Relaxed point defects in Ag2CdSnTe4 (I-42m)

Each is one defect in a periodic cell, named by the atoms that it adds and removes. Nearby atoms may have rearranged, and its site needn't be the most stable one. Unless it was free, the lattice is the bulk crystal's, which may come from another functional.

One interstitial H atom (Ag12Cd6HSn6Te24, charge +1), loosely relaxed in r2SCAN:
49
Lattice="3.2289 -9.6866 -6.5151 3.2289 9.6866 -6.5151 9.6866 -3.2289 6.5151" pbc="T T T"
Ag 6.445 -3.202 -9.742
H 8.9 0.669 -8.761
Te 8.03 -4.847 -8.206
Te 4.839 -1.562 -8.214
Te 4.891 4.865 -8.214
Te 11.275 -1.541 -8.149
Te 7.857 1.823 -8.002
Sn 6.44 -6.439 -6.553
Cd 9.653 -3.248 -6.497
Sn 6.354 -0.082 -6.413
Te 8.128 -7.905 -4.869
Te 4.926 -4.81 -4.865
Te 14.466 -1.577 -4.875
Te 4.817 8.029 -4.902
Te 11.351 -4.842 -4.849
Te 8.085 -1.539 -4.807
Te 4.871 1.641 -4.822
Te 11.37 1.614 -4.806
Te 8.032 4.952 -4.809
Ag 6.776 -9.92 -3.675
Ag 3.195 -6.381 -3.437
Ag 12.89 -3.19 -3.253
Ag 3.227 0.049 -3.258
Ag 6.47 3.273 -3.252
Ag 9.737 -6.366 -3.185
Ag 6.464 -3.164 -3.25
Ag 9.709 0.061 -3.219
Te 11.283 -8.081 -1.694
Te 8.099 -4.75 -1.677
Te 4.805 -1.594 -1.682
Te 11.263 -1.613 -1.667
Te 1.623 1.681 -1.708
Te 8.094 1.682 -1.686
Te 11.247 4.851 -1.708
Sn 9.69 -9.63 -0.016
Cd 12.889 -6.442 0.005
Sn 3.234 -3.214 -0.042
Sn 9.694 -3.192 0.02
Cd 6.472 0.027 -0.01
Cd 12.894 0.04 -0.007
Sn 9.688 3.258 -0.018
Cd 6.585 -6.306 0.137
Te 11.285 -4.773 1.68
Te 8.107 -1.608 1.676
Te 11.282 1.7 1.666
Ag 9.699 0.046 3.216
Ag 9.719 -6.409 3.287
Ag 6.438 -3.134 3.289
Cd 9.663 -3.184 6.461

One interstitial H atom (Ag12Cd6HSn6Te24, charge -1), loosely relaxed in r2SCAN:
49
Lattice="3.2289 -9.6866 -6.5151 3.2289 9.6866 -6.5151 9.6866 -3.2289 6.5151" pbc="T T T"
Ag 6.517 -3.355 -9.744
Ag 6.36 3.12 -9.683
Te 4.888 -1.619 -8.296
Te 8.061 -5.043 -8.226
Te 11.304 -1.637 -8.207
Te 8.062 1.513 -8.229
Te 4.774 4.79 -8.094
Cd 9.639 -3.354 -6.622
Sn 6.449 -0.065 -6.56
Sn 12.915 -0.058 -6.553
Sn 6.448 6.41 -6.518
Sn 6.279 -6.334 -6.339
Te 8.042 -8.078 -4.892
Te 11.329 -4.925 -4.887
Te 8.054 -1.65 -4.903
Te 14.514 -1.639 -4.891
Te 4.881 1.49 -4.853
Te 11.345 1.548 -4.884
Te 8.06 4.827 -4.869
Te 4.851 7.975 -4.85
Te 4.365 -4.445 -4.51
H 3.287 -3.408 -3.644
Ag 6.484 -9.735 -3.345
Ag 9.669 -6.514 -3.328
Ag 12.887 -3.249 -3.314
Ag 3.229 -0.109 -3.302
Ag 9.694 -0.05 -3.322
Ag 6.492 3.138 -3.321
Ag 12.922 3.173 -3.254
Ag 6.48 -3.185 -3.21
Ag 9.683 6.412 -3.248
Te 11.244 -8.185 -1.757
Te 8.1 -4.862 -1.739
Te 11.245 -1.692 -1.685
Te 1.738 1.56 -1.687
Te 8.116 1.568 -1.703
Te 11.264 4.756 -1.679
Te 4.818 -1.626 -1.6
Cd 12.794 -6.401 -0.195
Cd 0.065 -0.026 -0.079
Cd 6.456 -6.488 -0.05
Sn 9.619 -3.254 -0.02
Cd 6.456 0.007 0.049
Sn 9.685 3.152 -0.016
Cd 12.835 -0.08 0.084
Te 11.208 -4.839 1.61
Te 8.08 -1.683 1.667
Te 11.221 1.598 1.731
Ag 9.723 -0.152 3.307

One interstitial F atom (Ag12Cd6FSn6Te24, charge +1), loosely relaxed in r2SCAN:
49
Lattice="3.2289 -9.6866 -6.5151 3.2289 9.6866 -6.5151 9.6866 -3.2289 6.5151" pbc="T T T"
Ag 6.468 -3.296 -9.714
Te 8.106 -4.907 -8.21
Te 4.92 -1.593 -8.216
F 7.12 2.528 -8.225
Te 4.789 4.898 -8.233
Te 11.031 -1.343 -8.089
Te 8.554 1.119 -7.977
Sn 6.464 -6.469 -6.576
Cd 3.292 3.152 -6.523
Cd 9.698 -3.342 -6.434
Sn 6.558 -0.268 -6.387
Cd 9.879 3.212 -6.289
Te 4.787 7.905 -4.968
Te 8.148 -7.954 -4.91
Te 4.972 -4.806 -4.901
Te 14.48 -1.668 -4.913
Te 5.039 1.533 -4.901
Te 8.053 4.867 -4.854
Te 11.427 -4.917 -4.82
Te 8.116 -1.762 -4.654
Te 11.462 1.547 -4.65
Ag 6.473 -9.747 -3.797
Ag 2.894 -6.075 -3.744
Ag 3.306 0.034 -3.336
Ag 6.521 3.196 -3.259
Ag 9.76 -6.439 -3.221
Ag 12.924 -3.224 -3.212
Ag 9.729 -0.05 -3.201
Ag 9.431 6.632 -3.18
Ag 6.444 -3.314 -3.062
Te 11.298 -8.132 -1.681
Te 4.798 -1.634 -1.676
Te 1.682 1.629 -1.75
Te 8.134 1.608 -1.676
Te 11.104 4.933 -1.709
Te 8.13 -4.903 -1.606
Te 11.269 -1.707 -1.611
Sn 3.246 -3.304 -0.079
Sn 9.698 -9.652 0.031
Cd 12.921 -6.449 -0.029
Cd 6.5 -0.042 -0.01
Sn 9.736 3.171 -0.005
Sn 9.667 -3.264 0.066
Te 11.307 -4.816 1.692
Te 8.068 -1.676 1.73
Te 11.337 1.597 1.66
Ag 9.705 -0.011 3.215
Ag 9.657 -6.272 3.371
Cd 9.712 -3.24 6.407

One interstitial F atom (Ag12Cd6FSn6Te24, atomic moments summing to 0.6 μB), loosely relaxed in r2SCAN:
49
Lattice="3.2289 -9.6866 -6.5151 3.2289 9.6866 -6.5151 9.6866 -3.2289 6.5151" pbc="T T T"
Ag 6.44 -3.277 -9.717
Te 8.093 -4.87 -8.209
Te 4.879 -1.625 -8.186
Te 11.139 -1.396 -8.154
F 7.142 2.434 -8.156
Te 4.801 4.878 -8.213
Te 8.735 1.092 -7.99
Sn 6.478 -6.452 -6.571
Cd 3.257 -3.238 -6.523
Cd 9.664 -3.25 -6.453
Sn 6.524 -0.052 -6.464
Sn 12.941 -0.007 -6.479
Cd 3.277 3.179 -6.476
Te 8.194 -7.954 -4.956
Te 4.953 -4.854 -4.861
Te 14.466 -1.703 -4.871
Te 8.082 4.827 -4.86
Te 4.817 7.891 -4.948
Te 11.368 -4.879 -4.847
Te 4.867 1.57 -4.788
Te 8.037 -1.704 -4.732
Te 11.475 1.524 -4.659
Ag 6.506 -9.728 -3.838
Ag 2.934 -6.179 -3.652
Ag 9.694 -0.076 -3.256
Ag 6.476 3.206 -3.281
Ag 9.752 -6.431 -3.211
Ag 12.897 -3.268 -3.171
Ag 3.222 -0.002 -3.243
Ag 9.498 6.586 -3.225
Ag 6.459 -3.295 -3.121
Te 11.287 -8.128 -1.655
Te 4.804 -1.653 -1.678
Te 8.142 1.636 -1.727
Te 1.636 1.652 -1.699
Te 11.142 4.911 -1.701
Te 8.147 -4.854 -1.609
Te 11.278 -1.659 -1.62
Sn 3.269 -3.33 -0.066
Cd 6.537 -0.039 -0.065
Sn 9.692 3.205 -0.008
Sn 9.713 -3.245 0.051
Cd 6.677 -6.5 0.161
Te 11.297 -4.836 1.698
Te 8.089 -1.671 1.704
Te 11.291 1.638 1.652
Ag 9.688 0.009 3.219
Ag 9.665 -6.314 3.371
Cd 9.708 -3.255 6.455

One interstitial F atom (Ag32Cd16FSn16Te64, charge -1), relaxed in r2SCAN:
129
Lattice="12.9154 12.9154 0 -12.9154 12.9154 0 0 12.9154 13.0303" pbc="T T T"
Sn -3.22 3.237 0.003
Cd -6.452 6.457 0.001
Cd 0.017 6.458 0
Sn -9.687 9.695 0.003
Sn -3.223 9.699 0.002
Sn 3.22 9.706 0.009
Cd -6.458 12.924 -0.001
Sn -3.219 16.131 0.013
Sn 3.238 16.152 0.006
Cd -6.261 19.562 0.087
Sn -3.496 22.324 0.206
F -4.765 21.044 1.31
Te 1.653 4.817 1.679
Te -1.642 8.104 1.673
Te 4.786 8.157 1.697
Te -4.814 11.27 1.682
Te 1.633 11.288 1.683
Te 8.096 11.388 1.704
Te -1.629 14.54 1.678
Te -8.11 14.556 1.67
Te 4.81 14.552 1.67
Te 11.303 14.575 1.652
Te -4.783 17.675 1.707
Te 1.644 17.715 1.682
Te 8.099 17.725 1.681
Te -1.526 20.982 1.704
Te 4.811 21.012 1.672
Te 1.651 24.199 1.666
Ag 3.247 6.474 3.242
Ag 6.475 9.775 3.249
Ag -3.157 19.355 3.226
Ag 0.016 3.24 3.251
Ag -3.216 6.458 3.258
Ag 0.007 9.695 3.265
Ag -9.679 12.916 3.255
Ag -3.214 12.912 3.269
Ag 3.237 12.921 3.276
Ag -6.465 16.128 3.27
Ag 0.003 16.141 3.278
Ag 6.458 16.143 3.259
Ag 3.24 19.367 3.257
Ag 0.044 22.629 3.277
Ag 6.459 22.604 3.263
Ag -3.174 25.883 3.271
Te 1.61 8.046 4.835
Te -4.854 14.5 4.844
Te 8.049 14.495 4.842
Te -8.02 17.803 4.838
Te 11.354 17.788 4.843
Te -4.855 20.948 4.785
Te 1.598 20.94 4.845
Te 8.058 20.955 4.842
Te -1.571 24.243 4.841
Te 4.888 24.249 4.85
Te 1.598 27.413 4.836
Te -1.564 11.33 4.867
Te 4.872 11.339 4.886
Te 1.596 14.495 4.867
Te -1.565 17.767 4.891
Te 4.881 17.778 4.853
Sn 0.012 6.484 6.51
Cd 3.214 9.708 6.549
Sn -6.439 12.926 6.52
Sn 6.45 12.945 6.541
Cd 3.233 16.144 6.55
Cd 9.697 16.142 6.504
Cd -9.67 16.157 6.508
Sn -6.429 19.409 6.5
Sn 0.02 19.368 6.542
Sn 6.463 19.379 6.517
Cd -3.25 22.577 6.484
Cd 3.23 22.6 6.509
Cd 9.694 22.6 6.537
Sn 0.004 25.84 6.513
Sn 0.006 12.923 6.555
Cd -3.204 16.119 6.556
Te 1.546 11.307 8.239
Te 4.868 14.51 8.242
Te -4.875 17.793 8.182
Te 1.594 17.781 8.233
Te 8.025 17.752 8.174
Te 4.842 20.934 8.186
Te -8.037 20.956 8.19
Te -1.59 20.958 8.187
Te 11.359 20.967 8.202
Te -4.871 24.243 8.178
Te 1.583 24.246 8.186
Te 8.055 24.266 8.197
Te -1.584 27.413 8.194
Te 4.876 27.415 8.19
Te 1.583 30.706 8.179
Te -1.604 14.454 8.252
Ag 6.416 22.642 9.707
Ag -3.17 32.225 9.7
Ag 3.211 12.915 9.787
Ag 0.008 16.125 9.788
Ag -6.443 16.153 9.767
Ag 6.431 16.188 9.835
Ag 3.27 19.339 9.835
Ag -9.676 19.378 9.766
Ag -3.221 19.373 9.771
Ag -6.448 22.609 9.769
Ag 0.008 22.597 9.767
Ag -3.229 25.831 9.77
Ag 3.236 25.834 9.769
Ag 0.012 29.065 9.768
Ag 12.842 22.652 9.874
Ag 9.743 25.742 9.881
Te 8.114 20.999 11.138
Te -1.632 24.181 11.346
Te 8.134 27.488 11.336
Te 1.67 33.941 11.338
Te 1.636 14.535 11.386
Te -1.631 17.728 11.356
Te -4.798 21.017 11.358
Te 1.658 21.019 11.355
Te -8.092 24.18 11.355
Te 4.821 24.186 11.355
Te -4.801 27.47 11.354
Te 1.662 27.478 11.356
Te -1.628 30.626 11.363
Te 4.825 30.639 11.352
Te 4.881 17.786 11.467
Te 11.144 24.037 11.514
Sn 3.237 16.159 13.018
Cd 12.83 25.735 12.963
Cd 0.008 25.835 13.026
Cd 6.476 25.849 13.012
Cd 0.03 32.289 13.015

One interstitial Cu atom (Ag12Cd6CuSn6Te24, atomic moments summing to 0.6 μB), relaxed in r2SCAN:
49
Lattice="3.2289 -9.6866 -6.5151 3.2289 9.6866 -6.5151 9.6866 -3.2289 6.5151" pbc="T T T"
Ag 9.58 -0.007 -9.809
Ag 6.488 -3.25 -9.665
Te 8.104 -4.899 -8.17
Te 4.861 -1.572 -8.213
Te 11.262 -1.523 -8.192
Te 8.027 1.609 -8.178
Te 4.872 4.868 -8.2
Cd 3.261 -9.641 -6.525
Sn 6.46 -6.445 -6.535
Cd 3.253 -3.235 -6.535
Cd 9.676 -3.187 -6.485
Sn 6.465 -0.013 -6.516
Sn 12.916 -0.006 -6.514
Cd 3.287 3.187 -6.518
Cd 9.69 3.215 -6.487
Sn 6.449 6.431 -6.502
Te 4.876 -4.88 -4.853
Te 4.817 7.99 -4.851
Te 7.987 -8.047 -4.824
Te 11.218 -4.808 -4.779
Te 8.035 -1.578 -4.824
Te 14.509 -1.585 -4.843
Te 4.898 1.563 -4.829
Te 11.34 1.577 -4.828
Te 8.08 4.892 -4.813
Ag 3.224 -6.449 -3.262
Ag 6.446 -3.229 -3.274
Ag 12.912 -3.234 -3.294
Ag 3.22 0.017 -3.258
Ag 9.699 -0.009 -3.252
Ag 6.481 3.218 -3.28
Ag 9.643 -6.473 -3.241
Ag 9.608 6.5 -3.15
Te 11.429 4.963 -1.828
Te 11.254 -8.092 -1.682
Te 8.055 -4.826 -1.683
Te 4.771 -1.673 -1.698
Te 11.305 -1.64 -1.69
Te 1.65 1.671 -1.698
Te 8.135 1.583 -1.592
Sn 9.733 -3.281 -0.071
Cd 6.315 -0.016 0
Sn 9.748 3.439 -0.019
Cu 9.08 0.546 0.646
Te 11.311 -4.815 1.643
Te 8.105 -1.694 1.611
Te 11.306 1.606 1.628
Ag 9.731 -6.472 3.212
Ag 9.661 0.01 3.26

One interstitial B atom (Ag12BCd6Sn6Te24, charge +3), relaxed in r2SCAN:
49
Lattice="3.2289 -9.6866 -6.5151 3.2289 9.6866 -6.5151 9.6866 -3.2289 6.5151" pbc="T T T"
Ag 9.448 -0.059 -9.932
Ag 6.778 -3.068 -9.243
Te 4.792 -1.561 -8.162
Te 11.188 -1.426 -8.199
Te 8.052 1.569 -8.191
Te 4.93 4.918 -8.24
Te 8.241 -5.034 -8.117
Cd 3.24 -9.597 -6.478
Sn 6.45 -6.455 -6.505
Cd 3.23 -3.286 -6.498
Cd 9.691 -3.138 -6.504
Sn 6.484 -0.008 -6.542
Sn 12.901 -0.006 -6.516
Cd 9.712 3.147 -6.53
Cd 3.572 3.216 -6.522
Sn 6.456 6.471 -6.5
Te 4.885 -4.873 -4.859
Te 8.251 5.014 -4.911
Te 4.695 7.892 -4.869
Te 7.925 -8.044 -4.758
Te 11.245 -4.837 -4.803
Te 7.918 -1.682 -4.842
Te 14.587 -1.448 -4.831
Te 4.935 1.512 -4.787
Te 11.392 1.623 -4.828
Ag 13.27 -3.468 -3.695
Ag 6.344 3.533 -3.714
Ag 9.69 -0.08 -3.627
Ag 9.651 -6.504 -3.297
Ag 3.213 -0.002 -3.273
Ag 3.334 -6.407 -3.188
Ag 6.396 -3.298 -3.191
Ag 9.405 6.332 -2.813
Te 8.066 -4.888 -1.742
Te 4.75 -1.674 -1.729
Te 1.704 1.608 -1.667
Te 11.375 4.88 -1.715
Te 11.199 -8.04 -1.646
Te 10.998 -1.341 -1.375
Te 8.366 1.343 -1.399
Sn 9.67 -3.464 -0.015
Cd 6.109 0.03 0
B 9.682 0.007 -0.028
Sn 9.677 3.464 -0.029
Te 8.374 -1.333 1.35
Te 10.978 1.345 1.344
Te 11.316 -4.844 1.703
Ag 9.723 -6.451 3.249
Ag 9.653 -0.007 3.584

One interstitial B atom (Ag12BCd6Sn6Te24, charge +1), relaxed in r2SCAN:
49
Lattice="3.2289 -9.6866 -6.5151 3.2289 9.6866 -6.5151 9.6866 -3.2289 6.5151" pbc="T T T"
Cd 6.452 0.063 -12.968
Ag 9.43 0.056 -9.972
Ag 6.507 -3.204 -9.472
Te 8.141 -5.004 -8.253
Te 11.185 -1.351 -8.266
Te 4.721 -1.541 -8.237
Te 7.986 1.601 -8.189
Te 4.839 4.826 -8.161
Cd 9.68 -3.157 -6.674
Sn 6.461 -0.08 -6.571
Sn 6.518 -6.476 -6.513
Cd 3.237 -3.3 -6.532
Cd 9.689 3.139 -6.502
Sn 6.401 6.38 -6.463
Cd 3.55 3.088 -6.348
Te 4.954 -4.846 -4.884
Te 7.984 -1.71 -4.945
Te 8.022 -8.06 -4.8
Te 11.123 -4.645 -4.817
Te 14.581 -1.42 -4.83
Te 11.364 1.602 -4.803
Te 8.2 4.95 -4.846
Te 4.72 7.899 -4.832
Te 5.038 1.409 -4.706
Ag 13.09 -3.291 -3.609
Ag 9.57 -0.016 -3.547
Ag 6.565 3.279 -3.439
Ag 9.709 -6.451 -3.313
Ag 3.171 -0.048 -3.29
Ag 3.321 -6.315 -3.228
Ag 6.479 -3.234 -3.198
Ag 12.893 3.221 -3.171
Ag 9.472 6.529 -2.997
Te 11.421 5.114 -1.843
Te 11.229 -8.074 -1.688
Te 8.042 -4.909 -1.699
Te 4.68 -1.769 -1.711
Te 1.742 1.55 -1.583
Te 11.009 -1.339 -1.381
Te 8.297 1.322 -1.413
Cd 6.174 -0.072 -0.071
Sn 9.665 -9.669 -0.007
Sn 9.676 -3.437 -0.007
B 9.734 0.061 0.02
Sn 9.753 3.525 0.008
Te 8.427 -1.318 1.411
Te 11.154 1.284 1.474
Te 11.304 -4.918 1.678
Ag 9.811 0.024 3.592

One interstitial B atom (Ag12BCd6Sn6Te24, charge -1), loosely relaxed in r2SCAN:
49
Lattice="3.2289 -9.6866 -6.5151 3.2289 9.6866 -6.5151 9.6866 -3.2289 6.5151" pbc="T T T"
Ag 6.515 -3.14 -9.649
Te 4.794 -1.596 -8.234
Te 11.318 -1.517 -8.235
Te 8.008 1.506 -8.22
Te 4.867 4.82 -8.225
Te 8.063 -4.899 -8.14
Sn 6.482 -0.13 -6.55
Sn 6.393 -6.468 -6.517
Cd 9.683 -3.178 -6.527
Sn 12.923 -0.004 -6.489
Cd 3.23 -3.171 -6.423
Te 4.88 1.482 -4.963
Te 8.19 4.963 -4.972
Te 8.007 -8.054 -4.933
Te 4.848 -4.88 -4.855
Te 11.292 -4.811 -4.898
Te 4.9 7.981 -4.854
Te 8.033 -1.643 -4.825
Te 14.493 -1.616 -4.84
Te 11.277 1.513 -4.835
Ag 6.264 3.482 -3.641
Ag 6.434 -9.662 -3.359
Ag 9.688 -6.475 -3.436
Ag 3.243 -6.489 -3.277
Ag 12.844 -3.19 -3.262
Ag 3.189 0.016 -3.301
Ag 6.46 -3.29 -3.223
Ag 9.64 -0.036 -3.174
Ag 13.162 -9.306 -2.724
Ag 9.414 6.05 -2.748
Te 7.892 1.826 -2.09
Te 8.07 -4.991 -1.816
Te 11.032 -1.86 -1.665
Te 4.808 -1.641 -1.738
Te 1.599 1.514 -1.586
Te 11.156 -7.919 -1.549
Te 11.267 4.502 -1.523
Cd 12.958 -0.369 -0.337
Cd 6.356 0.257 -0.308
Cd 6.512 -6.543 -0.12
Sn 3.243 -3.237 -0.07
Sn 9.339 3.009 -0.012
Cd 12.82 6.324 0.034
Sn 9.263 -3.294 0.24
B 9.875 1.228 1.276
Te 8.515 -0.423 1.441
Te 11.271 -4.82 1.675
Te 11.936 1.16 1.927
Ag 9.703 -6.508 3.149

One interstitial B atom (Ag12BCd6Sn6Te24, atomic moments summing to 0.6 μB), loosely relaxed in r2SCAN:
49
Lattice="3.2289 -9.6866 -6.5151 3.2289 9.6866 -6.5151 9.6866 -3.2289 6.5151" pbc="T T T"
Ag 6.489 -3.196 -9.665
Te 4.895 4.903 -8.263
Te 4.808 -1.624 -8.208
Te 11.282 -1.524 -8.221
Te 8.027 1.546 -8.217
Te 8.052 -4.918 -8.148
Cd 3.419 2.91 -6.88
Sn 6.502 -0.114 -6.565
Sn 6.387 -6.451 -6.497
Cd 9.683 -3.223 -6.538
Sn 12.913 -0.02 -6.506
Cd 3.183 -3.166 -6.415
Te 4.894 1.472 -4.964
Te 8.003 -8.002 -4.854
Te 11.258 -4.868 -4.875
Te 8.048 -1.645 -4.857
Te 14.529 -1.583 -4.865
Te 11.311 1.563 -4.865
Te 8.138 4.963 -4.918
Te 4.842 -4.849 -4.835
Te 4.862 7.985 -4.833
Ag 6.285 3.428 -3.593
Ag 6.411 -9.669 -3.356
Ag 12.966 -3.297 -3.388
Ag 3.247 -6.47 -3.266
Ag 9.62 -6.399 -3.294
Ag 6.426 -3.213 -3.252
Ag 9.611 0.035 -3.286
Ag 3.184 0.062 -3.283
Ag 9.315 5.969 -2.63
Te 7.86 1.762 -2.036
Te 11.25 -1.711 -1.904
Te 8.031 -4.818 -1.709
Te 4.763 -1.61 -1.717
Te 11.17 -7.95 -1.584
Te 1.577 1.537 -1.564
Te 11.188 4.447 -1.429
Cd 6.294 0.247 -0.243
Cd 6.471 -6.498 -0.061
Sn 3.228 -3.213 -0.032
Sn 9.652 -3.149 -0.038
Cd 12.803 6.306 0.03
Sn 9.295 2.897 0.076
Te 8.533 -0.685 1.349
B 9.871 1.057 1.295
Te 11.223 -4.765 1.712
Te 11.929 1.088 1.905
Ag 9.637 -6.461 3.204
Ag 9.871 0.298 3.683

One interstitial B atom (Ag12BCd6Sn6Te24, charge +2, atomic moments summing to 0.6 μB), loosely relaxed in r2SCAN:
49
Lattice="3.2289 -9.6866 -6.5151 3.2289 9.6866 -6.5151 9.6866 -3.2289 6.5151" pbc="T T T"
Ag 9.465 -0.01 -9.936
Ag 6.712 -3.099 -9.324
Te 8.2 -5.024 -8.159
Te 4.771 -1.566 -8.198
Te 11.192 -1.411 -8.226
Te 8.024 1.579 -8.195
Te 4.895 4.883 -8.206
Cd 9.689 -3.15 -6.562
Sn 6.476 -0.044 -6.562
Cd 3.239 -9.603 -6.48
Sn 6.469 -6.461 -6.5
Cd 3.224 -3.283 -6.508
Sn 12.901 -0.003 -6.524
Cd 9.704 3.143 -6.527
Cd 3.552 3.174 -6.453
Sn 6.44 6.436 -6.486
Te 4.904 -4.858 -4.867
Te 7.949 -1.69 -4.888
Te 8.217 4.967 -4.881
Te 4.722 7.913 -4.857
Te 7.971 -8.043 -4.775
Te 11.183 -4.748 -4.791
Te 14.585 -1.445 -4.834
Te 4.957 1.451 -4.772
Te 11.382 1.611 -4.828
Ag 13.21 -3.415 -3.669
Ag 9.63 -0.033 -3.594
Ag 6.395 3.417 -3.622
Ag 9.667 -6.473 -3.282
Ag 3.198 -0.033 -3.262
Ag 3.318 -6.374 -3.206
Ag 6.434 -3.264 -3.21
Ag 9.411 6.357 -2.856
Te 11.411 4.966 -1.762
Te 11.21 -8.053 -1.661
Te 8.048 -4.885 -1.718
Te 4.73 -1.716 -1.715
Te 1.721 1.595 -1.637
Te 10.995 -1.326 -1.382
Te 8.331 1.314 -1.414
Sn 9.67 -3.44 -0.014
Cd 6.143 -0.004 -0.03
B 9.704 0.037 -0.012
Sn 9.697 3.483 -0.008
Te 8.4 -1.308 1.373
Te 11.054 1.315 1.398
Te 11.307 -4.864 1.69
Ag 9.706 -6.464 3.272
Ag 9.729 0.027 3.579

One interstitial Zn atom (Ag12Cd6Sn6Te24Zn, atomic moments summing to 1.3 μB), relaxed in r2SCAN:
49
Lattice="3.2289 -9.6866 -6.5151 3.2289 9.6866 -6.5151 9.6866 -3.2289 6.5151" pbc="T T T"
Ag 9.588 0 -9.83
Ag 6.492 -3.207 -9.636
Te 8.094 -4.924 -8.203
Te 4.802 -1.546 -8.227
Te 11.273 -1.513 -8.208
Te 8 1.563 -8.181
Te 4.913 4.861 -8.187
Cd 9.657 -3.181 -6.553
Cd 3.255 -9.637 -6.521
Sn 6.463 -6.46 -6.528
Sn 6.453 -0.048 -6.522
Cd 3.46 3.184 -6.466
Cd 9.666 3.179 -6.523
Sn 6.468 6.427 -6.488
Te 4.869 -4.889 -4.891
Te 4.822 7.987 -4.854
Te 7.99 -8.05 -4.836
Te 8.015 -1.621 -4.844
Te 14.518 -1.543 -4.847
Te 4.943 1.505 -4.767
Te 11.349 1.592 -4.841
Te 8.139 4.92 -4.817
Te 11.155 -4.724 -4.745
Ag 9.65 -6.492 -3.261
Ag 3.263 -6.443 -3.262
Ag 6.437 -3.27 -3.29
Ag 12.904 -3.171 -3.334
Ag 9.676 -0.01 -3.35
Ag 12.941 3.192 -3.253
Ag 6.514 3.26 -3.339
Ag 3.211 -0.028 -3.243
Ag 9.67 6.546 -3.17
Te 11.403 4.951 -1.796
Te 11.252 -8.1 -1.707
Te 7.985 -4.927 -1.741
Te 4.778 -1.715 -1.701
Te 1.669 1.64 -1.693
Te 11.262 -1.541 -1.553
Te 8.139 1.599 -1.583
Cd 12.939 -6.52 -0.055
Sn 9.684 -9.678 -0.014
Sn 9.681 -3.459 0.045
Cd 6.249 0.013 -0.047
Zn 9.706 0.041 0.045
Sn 9.713 3.503 0.036
Te 8.057 -1.518 1.576
Te 11.331 1.587 1.611
Te 11.425 -4.986 1.73
Ag 9.703 0.001 3.297

One interstitial Zn atom (Ag12Cd6Sn6Te24Zn, charge -2), loosely relaxed in r2SCAN:
49
Lattice="3.2289 -9.6866 -6.5151 3.2289 9.6866 -6.5151 9.6866 -3.2289 6.5151" pbc="T T T"
Ag 6.166 -3.243 -9.901
Ag 9.54 0.006 -9.786
Ag 6.408 3.026 -9.815
Te 11.416 -1.429 -8.35
Te 4.953 4.903 -8.352
Te 7.881 -4.895 -8.345
Te 4.961 -1.499 -8.094
Te 8.037 1.588 -8.084
Cd 9.6 -3.05 -7.071
Cd 3.498 3.094 -6.738
Sn 6.419 -6.468 -6.547
Cd 16.015 -3.303 -6.474
Cd 3.302 -3.173 -6.461
Sn 6.457 6.403 -6.522
Cd 9.706 3.114 -6.351
Sn 6.639 -0.032 -6.234
Te 7.969 -8.076 -4.872
Te 10.777 -4.418 -4.894
Te 4.83 7.962 -4.862
Te 4.833 -4.955 -4.812
Te 8.268 -1.911 -4.837
Te 14.39 -1.746 -4.788
Te 11.245 1.39 -4.763
Te 4.805 1.573 -4.82
Te 8 4.837 -4.803
Zn 13.087 -6.1 -3.573
Ag 9.506 -6.358 -3.362
Ag 12.79 -3.44 -3.272
Ag 12.728 3.144 -3.281
Ag 6.455 -3.302 -3.245
Ag 3.181 -0.01 -3.205
Ag 6.425 3.161 -3.221
Ag 9.674 6.394 -3.214
Ag 9.603 -0.135 -3.141
Te 11.658 -7.667 -2.115
Te 4.821 -1.667 -1.67
Te 11.286 -1.733 -1.633
Te 1.549 1.589 -1.611
Te 8.112 1.654 -1.638
Te 11.18 4.732 -1.617
Te 8.029 -4.872 -1.52
Sn 9.907 -9.518 -0.089
Cd 6.473 0.014 -0.023
Sn 9.693 -3.271 0.061
Sn 9.57 3.269 0.242
Te 11.52 1.35 1.429
Te 8.065 -1.684 1.688
Te 11.231 -4.884 1.752
Ag 9.803 -0.07 3.102

One interstitial Zn atom (Ag12Cd6Sn6Te24Zn, charge -1, atomic moments summing to 0.6 μB), relaxed in r2SCAN:
49
Lattice="3.2289 -9.6866 -6.5151 3.2289 9.6866 -6.5151 9.6866 -3.2289 6.5151" pbc="T T T"
Ag 6.44 -3.197 -9.91
Ag 9.713 -0.039 -9.689
Ag 6.469 3.25 -9.698
Te 7.97 -4.838 -8.272
Te 4.918 -1.576 -8.24
Te 8.098 1.614 -8.161
Te 4.864 4.891 -8.158
Te 11.304 -1.595 -7.989
Sn 6.448 -6.472 -6.498
Cd 3.36 -3.135 -6.492
Sn 6.487 0.005 -6.531
Cd 9.551 -3.377 -6.448
Sn 12.955 0.011 -6.21
Te 8.158 -8.242 -4.865
Te 4.803 -4.869 -4.859
Te 11.315 -4.94 -4.85
Te 4.875 1.578 -4.863
Te 4.888 8.113 -4.864
Te 8.039 -1.594 -4.822
Te 8.096 4.913 -4.821
Te 14.665 -1.718 -4.726
Te 11.22 1.701 -4.716
Ag 9.695 -6.555 -3.27
Ag 6.466 -3.298 -3.293
Ag 12.903 -3.289 -3.317
Ag 3.172 0.037 -3.288
Ag 6.417 3.295 -3.325
Zn 9.682 -9.76 -3.222
Ag 9.69 -0.045 -3.217
Ag 12.925 3.261 -3.213
Te 4.764 -1.682 -1.788
Te 1.587 1.729 -1.781
Te 8.092 1.703 -1.778
Te 8.127 -4.873 -1.73
Te 11.309 -1.692 -1.717
Te 11.29 4.898 -1.681
Te 11.282 -8.088 -1.561
Cd 6.439 -0.013 -0.257
Cd 0.079 0.052 -0.062
Sn 9.704 3.239 -0.063
Cd 6.48 -6.403 0.017
Sn 9.717 -3.283 0.005
Sn 3.248 -3.209 0.025
Cd 12.91 -0.027 -0.034
Te 7.972 -1.562 1.58
Te 11.248 1.625 1.629
Te 11.319 -4.893 1.651
Ag 9.563 0.055 3.19
Ag 6.432 -3.127 3.319
